Relaxed structures from a DFT study of interstitial F at the threading edge (a-type) dislocation in GaN (P63mc)

They can include metastable forms and reference structures, such as a clean host or a free molecule. Learned potentials proposed many of the starting structures, and made any amorphous part.

The host after the guest has left (340 Ga and 340 N atoms), relaxed in r2SCAN:
680
Lattice="27.1054 0 -0.0001 1.511 27.6512 -0.0001 0 0 10.3674" pbc="T T T"
Ga 19.521 1.538 0
Ga 16.191 1.603 0
Ga 22.859 1.594 0.001
Ga 12.818 1.774 0.001
Ga 26.252 1.762 0.001
Ga 2.561 1.952 0.002
Ga 9.424 1.962 0.001
Ga 4.124 4.747 0.001
Ga 7.867 4.764 0.002
Ga 17.973 9.796 0
Ga 21.073 9.763 0
Ga 24.165 9.842 0
Ga 14.908 9.933 0
Ga 27.196 10.04 0
Ga 11.896 10.13 0
Ga 10.526 13.124 0
Ga 7.514 13.287 -0.001
Ga 12.073 15.863 0.001
Ga 2.9 15.975 0.001
Ga 9.044 16.015 0.003
Ga 5.97 16.056 0.002
Ga 13.672 18.61 0.002
Ga 1.297 18.691 0.003
Ga 4.391 18.8 0.004
Ga 7.506 18.819 0.004
Ga 10.609 18.751 0.004
Ga 15.426 21.325 0.002
Ga 26.65 21.377 0.003
Ga 2.721 21.51 0.004
Ga 12.273 21.467 0.004
Ga 5.91 21.572 0.003
Ga 9.099 21.556 0.004
Ga 21.035 23.654 0.015
Ga 17.492 23.904 0.007
Ga 24.585 23.93 0.008
Ga 14.106 24.107 0.005
Ga 27.989 24.135 0.005
Ga 10.789 24.249 0.003
Ga 4.218 24.267 0.003
Ga 7.507 24.305 0.003
Ga 19.344 26.472 0.002
Ga 22.722 26.475 0.002
Ga 15.929 26.668 0.004
Ga 26.155 26.676 0.005
Ga 2.459 26.866 0.004
Ga 12.54 26.859 0.003
Ga 5.842 27.016 0.002
Ga 9.171 27.013 0.002
N 17.976 9.804 1.945
N 21.076 9.768 1.943
N 24.17 9.85 1.943
N 14.906 9.947 1.947
N 11.879 10.145 1.945
N 27.21 10.051 1.942
N 3.034 10.38 1.924
N 8.943 10.421 1.924
N 5.988 10.655 1.9
N 19.523 12.543 1.933
N 22.574 12.567 1.933
N 16.5 12.693 1.939
N 25.581 12.77 1.937
N 13.509 12.915 1.944
N 1.434 13.07 1.936
N 10.533 13.137 1.938
N 4.437 13.297 1.929
N 7.527 13.317 1.93
N 21.036 15.263 1.912
N 18.044 15.409 1.926
N 24.02 15.461 1.926
N 15.082 15.685 1.942
N 26.971 15.788 1.939
N 12.085 15.882 1.943
N 2.887 15.994 1.939
N 9.056 16.034 1.941
N 5.97 16.072 1.941
N 19.598 18.058 1.877
N 22.452 18.093 1.88
N 16.696 18.443 1.937
N 25.356 18.507 1.937
N 13.674 18.629 1.946
N 1.293 18.705 1.945
N 4.39 18.809 1.947
N 7.509 18.827 1.948
N 10.615 18.764 1.948
N 18.602 21.138 1.917
N 23.462 21.169 1.92
N 19.521 1.516 1.966
N 16.195 1.577 1.967
N 22.856 1.565 1.967
N 12.817 1.749 1.966
N 26.254 1.731 1.966
N 2.566 1.926 1.968
N 9.419 1.94 1.968
N 5.996 2.105 1.975
N 17.883 4.268 1.96
N 21.163 4.254 1.96
N 24.47 4.33 1.961
N 14.59 4.366 1.962
N 0.731 4.499 1.964
N 11.244 4.539 1.965
N 4.17 4.718 1.972
N 7.819 4.737 1.973
N 19.524 6.999 1.953
N 22.731 7.022 1.953
N 16.324 7.065 1.954
N 25.953 7.14 1.954
N 13.123 7.209 1.956
N 2.092 7.364 1.952
N 9.894 7.416 1.953
N 5.212 7.803 1.951
N 6.78 7.813 1.952
N 15.428 21.329 1.951
N 26.646 21.376 1.951
N 2.719 21.505 1.953
N 12.276 21.467 1.954
N 5.912 21.568 1.954
N 9.101 21.554 1.954
N 21.033 23.604 1.993
N 17.488 23.873 1.973
N 24.588 23.895 1.973
N 14.104 24.084 1.964
N 27.992 24.107 1.964
N 4.218 24.247 1.962
N 10.791 24.233 1.963
N 7.508 24.29 1.962
N 19.349 26.44 1.975
N 22.717 26.441 1.975
N 15.931 26.636 1.969
N 26.153 26.64 1.968
N 2.459 26.835 1.966
N 12.542 26.833 1.966
N 5.838 26.99 1.968
N 9.176 26.989 1.968
Ga 17.851 0.656 2.593
Ga 21.193 0.656 2.593
Ga 14.469 0.826 2.595
Ga 24.59 0.826 2.595
Ga 0.896 1.018 2.596
Ga 11.079 1.018 2.596
Ga 4.313 1.19 2.593
Ga 7.678 1.191 2.593
Ga 16.219 3.428 2.593
Ga 19.52 3.367 2.593
Ga 22.829 3.414 2.593
Ga 12.882 3.59 2.593
Ga 26.186 3.569 2.593
Ga 2.486 3.764 2.598
Ga 9.498 3.781 2.598
Ga 5.996 3.982 2.598
Ga 17.909 6.112 2.592
Ga 21.134 6.097 2.592
Ga 14.687 6.21 2.592
Ga 24.372 6.171 2.592
Ga 0.529 6.335 2.591
Ga 11.45 6.379 2.591
Ga 3.819 6.54 2.592
Ga 8.175 6.562 2.594
Ga 19.518 8.837 2.593
Ga 16.4 8.906 2.594
Ga 22.649 8.859 2.593
Ga 25.758 8.976 2.595
Ga 13.322 9.052 2.595
Ga 1.701 9.188 2.596
Ga 10.291 9.249 2.596
Ga 4.611 9.559 2.59
Ga 7.378 9.575 2.589
Ga 17.975 11.635 2.592
Ga 21.057 11.594 2.591
Ga 24.134 11.68 2.592
Ga 14.94 11.79 2.593
Ga 27.154 11.893 2.591
Ga 11.945 11.997 2.592
Ga 3.007 12.201 2.591
Ga 8.973 12.242 2.592
Ga 5.987 12.41 2.592
Ga 19.506 14.355 2.587
Ga 22.579 14.378 2.587
Ga 16.488 14.524 2.59
Ga 25.589 14.6 2.59
Ga 13.52 14.765 2.591
Ga 1.438 14.902 2.591
Ga 10.527 14.969 2.593
Ga 4.447 15.1 2.594
Ga 7.506 15.12 2.594
Ga 21.035 17.038 2.579
Ga 18.033 17.215 2.587
Ga 24.03 17.267 2.589
Ga 15.119 17.534 2.591
Ga 26.944 17.627 2.591
Ga 12.104 17.719 2.593
Ga 2.869 17.816 2.595
Ga 5.955 17.892 2.594
Ga 9.048 17.856 2.595
Ga 16.884 20.28 2.604
Ga 25.181 20.338 2.604
Ga 1.174 20.531 2.596
Ga 13.802 20.462 2.595
Ga 4.333 20.636 2.593
Ga 10.665 20.594 2.593
Ga 7.504 20.656 2.593
Ga 19.137 22.903 2.606
Ga 22.934 22.929 2.607
Ga 15.722 23.142 2.595
Ga 26.362 23.184 2.596
Ga 2.591 23.331 2.593
Ga 12.406 23.296 2.592
Ga 5.875 23.4 2.593
Ga 9.135 23.387 2.592
Ga 21.032 25.518 2.594
Ga 17.589 25.711 2.595
Ga 24.486 25.728 2.596
Ga 14.188 25.914 2.595
Ga 27.906 25.933 2.596
Ga 4.18 26.084 2.594
Ga 7.507 26.131 2.593
Ga 10.827 26.072 2.593
Ga 19.597 19.748 2.667
Ga 22.462 19.784 2.673
N 17.913 6.116 4.546
N 21.127 6.103 4.545
N 14.711 6.21 4.545
N 24.348 6.176 4.544
N 0.448 6.327 4.54
N 11.533 6.366 4.542
N 3.562 6.498 4.521
N 8.438 6.519 4.522
N 19.516 8.832 4.537
N 16.402 8.896 4.538
N 22.643 8.854 4.537
N 13.338 9.035 4.537
N 25.742 8.964 4.535
N 1.665 9.167 4.531
N 10.332 9.225 4.533
N 4.539 9.543 4.501
N 7.453 9.56 4.502
N 17.966 11.62 4.531
N 21.056 11.584 4.529
N 24.142 11.665 4.53
N 14.929 11.768 4.534
N 27.164 11.873 4.531
N 11.939 11.975 4.535
N 3.005 12.194 4.522
N 8.978 12.235 4.524
N 5.989 12.373 4.511
N 19.498 14.338 4.518
N 22.59 14.361 4.518
N 16.47 14.498 4.527
N 25.609 14.575 4.526
N 13.507 14.741 4.535
N 1.451 14.888 4.53
N 10.517 14.955 4.533
N 4.456 15.082 4.528
N 7.499 15.102 4.529
N 21.039 17.02 4.487
N 18.023 17.188 4.512
N 24.042 17.242 4.514
N 15.113 17.513 4.536
N 26.952 17.611 4.534
N 12.097 17.705 4.539
N 2.876 17.805 4.537
N 9.041 17.845 4.538
N 5.955 17.883 4.537
N 19.661 19.781 4.455
N 22.401 19.82 4.461
N 16.884 20.284 4.548
N 25.185 20.346 4.548
N 1.18 20.531 4.546
N 13.796 20.458 4.548
N 4.334 20.637 4.545
N 10.661 20.592 4.546
N 7.502 20.657 4.546
N 17.848 0.68 4.562
N 21.196 0.682 4.561
N 14.468 0.855 4.558
N 24.591 0.86 4.558
N 0.895 1.05 4.559
N 11.079 1.045 4.559
N 4.317 1.224 4.563
N 7.674 1.223 4.563
N 16.219 3.445 4.554
N 19.52 3.383 4.554
N 22.827 3.434 4.554
N 12.889 3.606 4.554
N 26.178 3.591 4.554
N 2.473 3.78 4.561
N 9.511 3.793 4.561
N 5.997 4.043 4.574
N 19.152 22.933 4.571
N 22.921 22.963 4.571
N 15.729 23.16 4.562
N 26.355 23.207 4.561
N 12.408 23.311 4.556
N 2.588 23.351 4.556
N 5.873 23.414 4.553
N 9.135 23.399 4.553
N 21.033 25.545 4.573
N 17.588 25.745 4.563
N 24.487 25.767 4.562
N 14.188 25.943 4.559
N 27.906 25.968 4.558
N 4.183 26.113 4.558
N 10.823 26.097 4.559
N 7.506 26.152 4.557
Ga 4.885 7.721 5.086
Ga 7.111 7.736 5.087
Ga 19.6 18.072 5.146
Ga 22.452 18.108 5.148
Ga 19.521 1.538 5.184
Ga 16.191 1.603 5.184
Ga 22.859 1.594 5.184
Ga 12.818 1.774 5.185
Ga 26.252 1.762 5.185
Ga 2.561 1.952 5.185
Ga 9.424 1.962 5.185
Ga 5.997 2.139 5.182
Ga 17.883 4.282 5.182
Ga 21.161 4.27 5.182
Ga 24.463 4.349 5.181
Ga 14.595 4.38 5.181
Ga 0.711 4.514 5.179
Ga 11.264 4.549 5.178
Ga 4.124 4.747 5.185
Ga 7.867 4.764 5.185
Ga 19.522 7.003 5.182
Ga 22.718 7.027 5.181
Ga 16.335 7.066 5.181
Ga 25.909 7.142 5.179
Ga 13.168 7.205 5.179
Ga 1.946 7.355 5.179
Ga 10.044 7.405 5.18
Ga 17.973 9.796 5.184
Ga 21.073 9.763 5.183
Ga 24.165 9.842 5.184
Ga 14.908 9.933 5.184
Ga 27.196 10.04 5.184
Ga 11.896 10.13 5.184
Ga 3.012 10.378 5.179
Ga 8.969 10.418 5.179
Ga 5.99 10.579 5.168
Ga 19.518 12.532 5.182
Ga 22.579 12.555 5.182
Ga 16.487 12.674 5.182
Ga 25.595 12.751 5.182
Ga 13.499 12.893 5.182
Ga 1.445 13.058 5.181
Ga 10.526 13.124 5.183
Ga 4.452 13.268 5.182
Ga 7.514 13.287 5.183
Ga 21.038 15.254 5.173
Ga 18.029 15.389 5.176
Ga 24.037 15.442 5.177
Ga 15.069 15.662 5.18
Ga 26.986 15.77 5.18
Ga 12.073 15.863 5.185
Ga 2.9 15.975 5.185
Ga 9.044 16.015 5.186
Ga 5.97 16.056 5.185
Ga 16.7 18.426 5.17
Ga 25.355 18.493 5.171
Ga 13.672 18.61 5.186
Ga 1.297 18.691 5.186
Ga 4.391 18.8 5.187
Ga 7.506 18.819 5.188
Ga 10.609 18.751 5.188
Ga 18.623 21.113 5.162
Ga 23.445 21.148 5.165
Ga 15.426 21.325 5.186
Ga 26.65 21.377 5.186
Ga 2.721 21.51 5.188
Ga 12.273 21.467 5.187
Ga 5.911 21.572 5.187
Ga 9.099 21.556 5.187
Ga 21.035 23.653 5.198
Ga 17.492 23.904 5.191
Ga 24.585 23.93 5.192
Ga 14.106 24.107 5.188
Ga 27.989 24.135 5.189
Ga 10.789 24.249 5.187
Ga 4.218 24.267 5.187
Ga 7.507 24.305 5.186
Ga 19.345 26.472 5.186
Ga 22.722 26.475 5.186
Ga 15.929 26.668 5.188
Ga 26.155 26.676 5.188
Ga 2.459 26.866 5.187
Ga 12.54 26.859 5.187
Ga 5.842 27.016 5.185
Ga 9.171 27.013 5.185
N 19.521 1.516 7.15
N 12.817 1.749 7.15
N 26.254 1.731 7.149
N 17.883 4.268 7.144
N 21.163 4.254 7.144
N 24.47 4.33 7.145
N 14.59 4.366 7.146
N 0.731 4.499 7.147
N 11.244 4.539 7.148
N 19.524 6.999 7.137
N 22.731 7.022 7.137
N 16.324 7.065 7.138
N 25.953 7.14 7.138
N 13.123 7.209 7.139
N 2.092 7.364 7.136
N 9.894 7.416 7.137
N 5.212 7.803 7.135
N 6.78 7.813 7.136
N 17.976 9.804 7.128
N 21.077 9.768 7.127
N 24.17 9.85 7.127
N 14.906 9.947 7.13
N 11.879 10.145 7.129
N 27.21 10.051 7.126
N 3.034 10.38 7.107
N 8.943 10.421 7.108
N 5.988 10.655 7.084
N 19.523 12.543 7.117
N 22.574 12.567 7.116
N 16.5 12.693 7.123
N 25.581 12.77 7.121
N 13.509 12.915 7.128
N 1.433 13.07 7.12
N 10.533 13.137 7.122
N 4.437 13.297 7.113
N 7.527 13.317 7.114
N 21.036 15.263 7.095
N 18.044 15.408 7.11
N 24.02 15.461 7.11
N 15.082 15.685 7.125
N 26.971 15.788 7.123
N 12.085 15.882 7.127
N 2.887 15.994 7.123
N 9.056 16.034 7.125
N 5.97 16.072 7.124
N 19.598 18.057 7.06
N 22.451 18.093 7.064
N 16.696 18.443 7.121
N 25.356 18.507 7.121
N 13.674 18.629 7.13
N 1.293 18.705 7.128
N 4.39 18.809 7.131
N 7.509 18.827 7.131
N 10.615 18.764 7.131
N 18.602 21.138 7.101
N 23.462 21.169 7.104
N 15.428 21.329 7.135
N 26.646 21.376 7.134
N 2.719 21.505 7.137
N 12.276 21.467 7.137
N 5.912 21.568 7.138
N 9.101 21.554 7.138
N 14.104 24.084 7.148
N 27.992 24.107 7.148
N 4.218 24.247 7.146
N 10.791 24.233 7.146
N 7.508 24.29 7.146
N 2.459 26.835 7.149
N 12.542 26.833 7.15
N 16.195 1.577 7.151
N 22.856 1.565 7.151
N 2.566 1.926 7.152
N 9.419 1.94 7.152
N 5.996 2.105 7.159
N 4.17 4.718 7.156
N 7.819 4.737 7.157
N 21.033 23.603 7.177
N 17.488 23.873 7.157
N 24.588 23.895 7.157
N 19.349 26.44 7.158
N 22.717 26.441 7.158
N 15.931 26.636 7.152
N 26.153 26.64 7.152
N 5.838 26.99 7.151
N 9.176 26.989 7.152
Ga 17.851 0.656 7.777
Ga 21.193 0.656 7.777
Ga 14.469 0.826 7.778
Ga 24.59 0.826 7.779
Ga 0.896 1.018 7.78
Ga 11.079 1.018 7.779
Ga 4.313 1.19 7.777
Ga 7.678 1.191 7.777
Ga 16.219 3.428 7.776
Ga 19.52 3.367 7.776
Ga 22.829 3.414 7.776
Ga 12.882 3.59 7.777
Ga 26.186 3.569 7.777
Ga 2.486 3.764 7.782
Ga 9.498 3.781 7.781
Ga 5.997 3.982 7.782
Ga 17.909 6.112 7.776
Ga 21.134 6.097 7.776
Ga 14.687 6.21 7.776
Ga 24.372 6.171 7.775
Ga 0.529 6.335 7.775
Ga 11.45 6.379 7.775
Ga 3.819 6.54 7.776
Ga 8.175 6.562 7.777
Ga 19.518 8.837 7.777
Ga 16.4 8.906 7.778
Ga 22.649 8.859 7.777
Ga 25.758 8.976 7.779
Ga 13.322 9.052 7.779
Ga 1.701 9.188 7.78
Ga 10.291 9.249 7.78
Ga 4.611 9.559 7.773
Ga 7.378 9.575 7.773
Ga 17.975 11.635 7.776
Ga 21.057 11.594 7.774
Ga 24.134 11.68 7.776
Ga 14.94 11.79 7.777
Ga 27.154 11.893 7.775
Ga 11.945 11.997 7.776
Ga 3.007 12.201 7.775
Ga 8.973 12.242 7.776
Ga 5.987 12.41 7.776
Ga 19.506 14.355 7.771
Ga 22.579 14.378 7.771
Ga 16.488 14.524 7.774
Ga 25.589 14.6 7.773
Ga 13.52 14.765 7.774
Ga 1.438 14.903 7.775
Ga 10.527 14.969 7.776
Ga 4.447 15.1 7.778
Ga 7.506 15.12 7.778
Ga 21.035 17.037 7.763
Ga 18.033 17.215 7.771
Ga 24.03 17.267 7.773
Ga 15.119 17.534 7.774
Ga 26.944 17.627 7.775
Ga 12.104 17.719 7.777
Ga 2.869 17.816 7.778
Ga 5.955 17.892 7.778
Ga 9.047 17.856 7.778
Ga 19.597 19.748 7.849
Ga 16.884 20.28 7.787
Ga 25.181 20.338 7.788
Ga 1.174 20.531 7.779
Ga 13.802 20.462 7.778
Ga 4.333 20.636 7.777
Ga 10.665 20.594 7.777
Ga 7.504 20.656 7.777
Ga 19.137 22.903 7.79
Ga 22.934 22.929 7.791
Ga 15.722 23.142 7.779
Ga 26.362 23.184 7.78
Ga 2.591 23.331 7.777
Ga 12.406 23.296 7.776
Ga 5.875 23.4 7.776
Ga 9.135 23.387 7.776
Ga 21.032 25.518 7.778
Ga 17.589 25.711 7.779
Ga 24.486 25.728 7.779
Ga 14.188 25.914 7.779
Ga 27.906 25.933 7.779
Ga 4.181 26.084 7.777
Ga 7.507 26.131 7.776
Ga 10.827 26.072 7.777
Ga 22.462 19.784 7.856
N 19.66 19.781 9.637
N 22.401 19.82 9.645
N 17.848 0.68 9.745
N 21.196 0.682 9.745
N 14.468 0.855 9.742
N 24.591 0.86 9.741
N 0.895 1.05 9.742
N 11.079 1.045 9.743
N 4.317 1.224 9.747
N 7.674 1.223 9.747
N 16.219 3.445 9.738
N 19.52 3.382 9.738
N 22.827 3.434 9.737
N 12.889 3.606 9.738
N 26.178 3.59 9.737
N 2.473 3.78 9.745
N 9.511 3.793 9.745
N 17.913 6.116 9.729
N 21.127 6.103 9.729
N 14.711 6.21 9.728
N 24.348 6.176 9.728
N 0.448 6.327 9.724
N 11.533 6.366 9.725
N 3.562 6.498 9.704
N 8.438 6.519 9.705
N 19.516 8.832 9.721
N 16.402 8.896 9.721
N 22.643 8.854 9.72
N 13.338 9.035 9.72
N 25.742 8.964 9.718
N 1.665 9.167 9.714
N 10.332 9.225 9.716
N 4.539 9.543 9.685
N 7.453 9.56 9.686
N 17.966 11.62 9.715
N 21.056 11.584 9.713
N 24.142 11.665 9.714
N 14.929 11.768 9.718
N 27.164 11.873 9.715
N 11.939 11.975 9.719
N 3.005 12.194 9.706
N 8.978 12.235 9.708
N 5.989 12.373 9.695
N 19.498 14.338 9.702
N 22.59 14.361 9.702
N 16.47 14.498 9.711
N 25.609 14.575 9.71
N 13.507 14.741 9.719
N 1.451 14.888 9.714
N 10.517 14.955 9.717
N 4.456 15.082 9.711
N 7.499 15.102 9.712
N 21.039 17.02 9.671
N 18.023 17.188 9.696
N 24.042 17.242 9.698
N 15.113 17.513 9.719
N 26.952 17.611 9.717
N 12.097 17.705 9.723
N 2.876 17.805 9.72
N 9.041 17.845 9.722
N 5.955 17.883 9.721
N 16.884 20.284 9.732
N 25.185 20.346 9.732
N 1.18 20.531 9.73
N 13.796 20.458 9.731
N 4.334 20.637 9.729
N 10.661 20.592 9.73
N 7.502 20.657 9.729
N 15.729 23.16 9.745
N 26.355 23.207 9.745
N 12.408 23.311 9.74
N 2.588 23.351 9.739
N 5.873 23.414 9.737
N 9.135 23.399 9.737
N 17.588 25.745 9.746
N 24.487 25.767 9.746
N 14.188 25.943 9.742
N 27.906 25.968 9.742
N 4.183 26.113 9.742
N 10.823 26.097 9.742
N 7.506 26.152 9.741
N 5.997 4.043 9.758
N 19.152 22.933 9.754
N 22.921 22.963 9.755
N 21.033 25.544 9.757
Ga 4.885 7.721 10.27
Ga 7.111 7.736 10.271
Ga 19.6 18.072 10.329
Ga 22.452 18.108 10.331
Ga 18.624 21.112 10.345
Ga 23.445 21.148 10.349
Ga 5.997 2.139 10.366
Ga 17.883 4.282 10.366
Ga 21.161 4.27 10.366
Ga 24.463 4.349 10.364
Ga 14.595 4.38 10.364
Ga 0.711 4.514 10.362
Ga 11.264 4.549 10.362
Ga 19.522 7.003 10.365
Ga 22.718 7.027 10.365
Ga 16.335 7.066 10.365
Ga 25.909 7.142 10.363
Ga 13.168 7.205 10.363
Ga 1.946 7.355 10.363
Ga 10.044 7.405 10.364
Ga 3.012 10.378 10.362
Ga 8.969 10.418 10.363
Ga 5.99 10.579 10.351
Ga 19.518 12.532 10.365
Ga 22.579 12.555 10.366
Ga 16.487 12.674 10.366
Ga 25.595 12.751 10.366
Ga 13.499 12.893 10.366
Ga 1.445 13.058 10.365
Ga 4.452 13.268 10.366
Ga 21.038 15.254 10.357
Ga 18.029 15.389 10.36
Ga 24.037 15.442 10.36
Ga 15.069 15.662 10.363
Ga 26.986 15.77 10.363
Ga 16.7 18.426 10.353
Ga 25.355 18.493 10.354
